Relaxed structures: PbZr0.25Ti0.75O3/SrHf0.75Ti0.25O3 on SrHf0.75Ti0.25O3(001)

Each layer is strained to the substrate's lattice, and an alloy is one ordered cell. In a superlattice, the layers' middles were held while the interfaces relaxed.

Bulk PbZr0.25Ti0.75O3, strained in its (001) plane, started from a⁻a⁻c⁻ tilts (PbZr0.25Ti0.75O3), relaxed in r2SCAN:
{"group": "P-1", "cell": {"a": 5.716, "b": 5.716, "c": 7.877, "alpha": 90.0, "beta": 90.16, "gamma": 90.0}, "sites": [["O", "2i", 0.0459, 0, 0.2606], ["O", "2i", 0.25, 0.7495, 0.5245], ["O", "2i", 0.2502, 0.2502, 0.5246], ["O", "2i", 0.2585, 0.258, 0.9728], ["O", "2i", 0.2587, 0.7423, 0.9729], ["O", "2i", 0.4582, 0.4997, 0.2537], ["Pb", "2i", 0.0143, 0.4998, 0.7425], ["Pb", "2i", 0.4938, 0.9994, 0.743], ["Ti", "1b", 0, 0, 0.5], ["Ti", "1e", 0.5, 0.5, 0], ["Ti", "1h", 0.5, 0.5, 0.5], ["Zr", "1a", 0, 0, 0]]}

A superlattice of the two layers (10 Hf, 72 O, 11 Pb, 13 Sr, 11 Ti and 3 Zr atoms), relaxed in r2SCAN:
120
Lattice="5.716 0 0 0 5.716 0 -0.0522 -0.0382 47.9812" pbc="T T T"
O 3.98 1.134 0.085
O 4.588 3.97 0.092
O 2.652 2.718 2.025
O 0.194 5.558 2.046
Pb 2.866 0.257 2.056
Pb 5.698 3.094 2.058
O 4.27 1.324 3.807
O 4.281 4.176 3.794
Ti 5.702 0.161 3.942
Ti 2.859 3.022 3.964
O 1.409 1.33 4.112
O 1.432 4.181 4.112
O 5.471 5.566 5.822
Pb 2.821 0.245 5.879
O 3.073 2.743 5.896
Pb 0.034 3.058 5.87
O 1.455 1.475 7.662
O 1.456 4.243 7.661
Zr 5.692 0 7.876
Ti 2.834 2.858 7.876
O 4.213 1.474 8.092
O 4.214 4.241 8.091
O 0.234 -0.001 9.929
Pb 2.865 0.001 9.901
O 2.589 2.859 9.875
Pb 5.605 2.858 9.904
O 4.251 1.431 11.62
O 4.252 4.285 11.621
Ti 5.681 0 11.815
Ti 2.823 2.858 11.815
O 1.393 1.431 12.009
O 1.394 4.285 12.01
Pb 2.781 0 13.729
O 5.412 0.001 13.7
Pb 0.041 2.858 13.725
O 3.057 2.858 13.755
O 1.435 4.214 15.547
O 1.426 1.446 15.553
Ti 2.831 2.921 15.726
Zr 5.665 0.052 15.757
O 4.138 1.394 15.92
O 4.247 4.156 15.915
O 2.604 2.744 17.746
Pb 2.813 0.319 17.759
Pb 5.62 3.104 17.787
O 0.143 5.548 17.82
O 4.22 1.317 19.564
O 4.235 4.178 19.576
Ti 5.665 0.174 19.722
Ti 2.784 3.027 19.696
O 1.351 1.364 19.848
O 1.428 4.247 19.889
Sr 2.811 0.13 21.595
O 3.043 2.774 21.622
Pb 5.6 3.041 21.615
O 5.411 5.586 21.616
O 1.101 1.702 23.535
O 1.673 4.581 23.508
Hf 5.668 0.007 23.686
Hf 2.79 2.86 23.71
O 3.963 1.158 23.89
O 4.493 4.026 23.924
O 0.251 0.036 25.719
Sr 5.657 2.77 25.781
O 2.512 2.893 25.787
Sr 2.805 5.621 25.769
O 4.128 1.394 27.524
O 4.254 4.177 27.519
Hf 5.657 -0.008 27.739
Ti 2.808 2.853 27.746
O 1.342 1.523 27.961
O 1.472 4.308 27.957
Sr 2.789 0.091 29.703
O 3.107 2.805 29.699
Sr 5.668 2.937 29.7
O 5.32 5.64 29.754
O 1.115 1.672 31.536
O 1.627 4.527 31.552
Hf 5.656 -0.015 31.784
Hf 2.798 2.843 31.784
O 3.969 1.159 32.016
O 4.481 4.015 32.032
O 0.278 0.049 33.816
Sr 5.647 2.746 33.869
O 2.49 2.881 33.873
Sr 2.81 5.592 33.866
O 4.118 1.37 35.613
O 4.265 4.155 35.6
Hf 5.658 -0.02 35.833
Ti 2.8 2.838 35.833
O 1.335 1.52 36.066
O 1.482 4.305 36.054
Sr 2.79 0.083 37.8
O 3.11 2.794 37.794
Sr 5.669 2.929 37.797
O 5.322 5.626 37.85
O 1.123 1.659 39.616
O 1.627 4.515 39.633
Hf 5.661 -0.023 39.87
Hf 2.802 2.835 39.868
O 3.978 1.155 40.102
O 4.481 4.011 40.119
O 0.295 0.046 41.888
Sr 5.652 2.74 41.942
O 2.483 2.877 41.943
Sr 2.813 5.586 41.938
O 4.269 4.152 43.649
O 4.118 1.365 43.662
Hf 5.66 -0.02 43.893
Ti 2.804 2.838 43.885
O 1.336 1.519 44.126
O 1.485 4.303 44.112
Sr 2.788 0.1 45.846
O 3.123 2.789 45.832
Sr -0.035 2.948 45.848
O 5.312 5.618 45.899
O 1.173 1.604 47.63
O 1.596 4.459 47.64
Zr 5.663 0.007 47.927
Hf 2.811 2.866 47.891
